Relaxed surfaces of OsPd8Au3Sn12 (P2/m)

Miller indices refer to the conventional cell with roughly a = 5.5 Å, b = 12.4 Å, c = 7.2 Å, beta = 90.2°. A slab's termination, or an adsorbate's site, needn't be the most stable one. Unless it was free, the lattice is the bulk crystal's, which may come from another functional.

A (001) slab (6 Au, 2 Os, 16 Pd and 24 Sn atoms), relaxed in r2SCAN with the first 18 atoms held:
48
Lattice="5.57 0 0 0 12.3663 0 0 0 27.6535" pbc="T T F"
Pd 2.774 2.024 12.019
Au 5.559 2.165 12.019
Pd 2.774 6.183 12.019
Pd 5.559 6.183 12.019
Au 5.559 10.201 12.019
Pd 2.774 10.343 12.019
Sn 4.226 0 13.254
Sn 4.102 4.189 13.265
Sn 4.102 8.177 13.265
Sn 1.421 6.183 14.389
Sn 1.291 2.089 14.482
Sn 1.291 10.277 14.482
Au 2.763 0 15.619
Os 5.548 0 15.619
Pd 2.763 4.084 15.619
Pd 5.548 4.231 15.619
Pd 5.548 8.135 15.619
Pd 2.763 8.282 15.619
Sn 1.519 6.183 7.445
Sn 1.18 2.114 7.529
Sn 1.18 10.252 7.529
Au 2.896 0 8.193
Os 0.043 0 8.474
Pd 2.765 4.045 8.454
Pd 2.765 8.321 8.454
Pd 5.559 4.311 8.571
Pd 5.559 8.056 8.571
Sn 4.215 2.073 9.532
Sn 4.215 10.293 9.532
Sn 4.014 6.183 9.631
Sn 1.371 0 10.744
Sn 1.469 4.188 10.817
Sn 1.469 8.178 10.817
Sn 4.261 2.093 16.708
Sn 4.261 10.273 16.708
Sn 4.081 6.183 16.782
Sn 1.323 0 18.013
Sn 1.313 4.156 18.012
Sn 1.313 8.21 18.012
Pd 2.769 2.106 19.012
Pd 2.769 10.261 19.012
Pd 2.7 6.183 19.079
Pd 5.472 6.183 19.108
Au 5.535 2.006 19.252
Au 5.535 10.36 19.252
Sn 4.053 4.167 20.174
Sn 4.053 8.199 20.174
Sn 3.78 0 20.349

A (001) slab (12 Au, 4 Os, 32 Pd and 48 Sn atoms), relaxed in r2SCAN with the first 42 atoms held:
96
Lattice="5.57 0 0 0 24.7326 0 0 0 28.7772" pbc="T T F"
Pd 2.774 2.024 12.019
Au 5.559 2.165 12.019
Pd 2.774 6.183 12.019
Pd 5.559 6.183 12.019
Au 5.559 10.201 12.019
Pd 2.774 10.343 12.019
Pd 2.774 14.39 12.019
Au 5.559 14.532 12.019
Pd 2.774 18.549 12.019
Pd 5.559 18.549 12.019
Au 5.559 22.567 12.019
Pd 2.774 22.709 12.019
Sn 4.226 0 13.254
Sn 4.102 4.189 13.265
Sn 4.102 8.177 13.265
Sn 4.226 12.366 13.254
Sn 4.102 16.555 13.265
Sn 4.102 20.544 13.265
Sn 1.421 6.183 14.389
Sn 1.421 18.549 14.389
Sn 1.291 2.089 14.482
Sn 1.291 10.277 14.482
Sn 1.291 14.455 14.482
Sn 1.291 22.643 14.482
Au 2.763 0 15.619
Os 5.548 0 15.619
Pd 2.763 4.084 15.619
Pd 5.548 4.231 15.619
Pd 5.548 8.135 15.619
Pd 2.763 8.282 15.619
Au 2.763 12.366 15.619
Os 5.548 12.366 15.619
Pd 2.763 16.451 15.619
Pd 5.548 16.597 15.619
Pd 5.548 20.501 15.619
Pd 2.763 20.648 15.619
Sn 4.236 2.089 16.755
Sn 4.106 6.183 16.849
Sn 4.236 10.277 16.755
Sn 4.236 14.455 16.755
Sn 4.106 18.549 16.849
Sn 4.236 22.643 16.755
Sn 1.163 14.607 7.494
Sn 1.163 22.492 7.494
Sn 1.209 2.028 7.581
Sn 1.461 6.183 7.582
Sn 1.209 10.339 7.581
Au 2.887 12.52 8.223
Au 2.887 24.579 8.223
Pd 2.753 4.016 8.492
Pd 2.753 8.35 8.492
Os 0.038 12.469 8.473
Pd 2.772 16.502 8.461
Pd 2.772 20.597 8.461
Os 0.038 24.63 8.473
Pd 5.542 4.217 8.598
Pd 5.542 8.149 8.598
Pd 0.02 16.741 8.618
Pd 0.02 20.358 8.618
Sn 4.185 1.984 9.517
Sn 4.185 10.382 9.517
Sn 4.24 14.567 9.53
Sn 4.24 22.532 9.53
Sn 4.049 6.183 9.611
Sn 4.012 18.549 9.666
Sn 1.359 12.373 10.742
Sn 1.359 24.726 10.742
Sn 1.461 4.185 10.838
Sn 1.461 8.181 10.838
Sn 1.494 16.546 10.81
Sn 1.494 20.553 10.81
Sn 1.333 4.134 18.034
Sn 1.333 8.232 18.034
Sn 1.345 12.484 18.039
Sn 1.423 16.576 17.975
Sn 1.423 20.522 17.975
Sn 1.345 24.615 18.039
Pd 2.773 2.038 19.049
Pd 2.773 10.328 19.049
Pd 5.521 18.549 19.01
Pd 2.711 6.183 19.113
Pd 2.829 14.603 19.114
Pd 2.829 22.496 19.114
Au 5.56 1.944 19.244
Pd 5.497 6.183 19.15
Au 5.56 10.422 19.244
Au 0.015 14.534 19.285
Pd 2.727 18.549 19.345
Au 0.015 22.565 19.285
Sn 4.074 4.13 20.151
Sn 4.074 8.236 20.151
Sn 3.871 12.45 20.31
Sn 3.871 24.648 20.31
Sn 4.2 16.628 20.531
Sn 4.2 20.471 20.531
Sn 0.987 18.549 21.49

A (021) slab (9 Au, 3 Os, 24 Pd and 36 Sn atoms), relaxed in r2SCAN with the first 32 atoms held:
72
Lattice="5.57 0 0 -0.0431 18.979 0 0 0 29.1903" pbc="T T F"
Au -0.032 17.66 11.781
Sn 4.128 4.962 11.88
Sn 1.291 11.295 11.923
Pd 2.753 17.567 11.889
Pd 0 2.757 12.56
Sn 1.301 15.312 12.619
Pd 2.785 2.661 12.671
Sn 4.102 9.003 12.723
Sn 1.312 0.499 13.444
Pd -0.011 6.759 13.424
Pd 2.774 6.759 13.424
Sn 4.236 13.019 13.404
Sn 1.446 4.515 14.125
Pd 2.763 10.857 14.177
Sn 4.204 17.185 14.229
Pd -0.022 10.761 14.289
Sn 4.258 2.224 14.925
Sn 1.421 8.556 14.968
Pd 2.753 14.93 14.959
Au -0.032 14.838 15.067
Sn 4.102 6.405 15.748
Os 0 0 15.769
Au 2.785 0 15.769
Sn 1.424 12.574 15.79
Au 5.559 4.141 16.472
Pd 2.774 4.049 16.579
Sn 4.106 10.423 16.571
Sn 1.269 16.755 16.613
Sn 1.322 1.794 17.31
Pd 5.548 8.218 17.25
Pd 2.763 8.122 17.361
Sn 4.081 14.464 17.413
Sn 4.051 18.382 7.37
Pd 0.013 16.374 8.037
Pd 2.782 16.136 8.075
Sn 4.365 3.465 8.242
Pd 0.028 1.158 8.783
Pd 2.828 1.333 8.781
Sn 1.177 14.084 8.755
Sn 4.033 7.52 8.973
Sn 1.525 18.03 9.444
Pd 2.796 5.216 9.547
Sn 4.238 11.664 9.614
Pd -0.001 5.386 9.672
Sn 1.37 3.06 10.236
Sn 4.243 15.746 10.257
Au 0.044 9.327 10.356
Pd 2.806 9.492 10.419
Sn 1.512 7.114 11.047
Au 2.745 13.532 11.035
Os 5.534 13.487 11.043
Sn 4.134 0.94 11.079
Sn 1.357 5.959 18.117
Pd 5.506 12.189 18.115
Pd 2.735 12.266 18.065
Sn 4.159 18.473 18.143
Sn 1.442 10.017 18.729
Pd 2.723 16.241 18.83
Pd 5.531 16.281 18.904
Sn 4.219 3.754 19.037
Pd 2.739 1.508 19.569
Sn 1.265 14.012 19.619
Au 5.501 1.305 19.725
Sn 4.281 7.858 19.664
Sn 1.545 18.107 20.267
Os 0.102 5.639 20.388
Sn 3.957 12.089 20.472
Au 2.943 5.672 20.631
Sn 1.334 3.405 20.933
Pd 2.763 9.651 21.01
Au 5.542 9.956 21.075
Sn 1.235 7.573 21.759

A (010) slab (3 Au, 1 Os, 8 Pd and 12 Sn atoms), relaxed in r2SCAN with the first 8 atoms held:
24
Lattice="5.57 0 0 -0.0216 7.1986 0 0 0 24.8274" pbc="T T F"
Pd 0 0 11.241
Sn 1.446 2.354 11.283
Sn 4.102 4.845 11.283
Pd 2.785 0 11.388
Au -0.011 3.599 13.307
Sn 4.258 1.137 13.383
Pd 2.774 3.599 13.448
Sn 1.291 6.062 13.383
Sn 1.371 2.272 7.342
Sn 4.177 4.927 7.342
Pd 0 0 7.416
Pd 2.785 0 7.384
Sn 4.15 1.242 9.295
Pd -0.011 3.599 9.274
Pd 2.774 3.599 9.265
Sn 1.399 5.957 9.295
Au 2.785 0 15.447
Os 0 0 15.549
Sn 1.329 2.353 15.461
Sn 4.219 4.846 15.461
Pd 2.774 3.599 17.354
Sn 4.208 1.248 17.49
Sn 1.341 5.95 17.49
Au -0.011 3.599 17.577
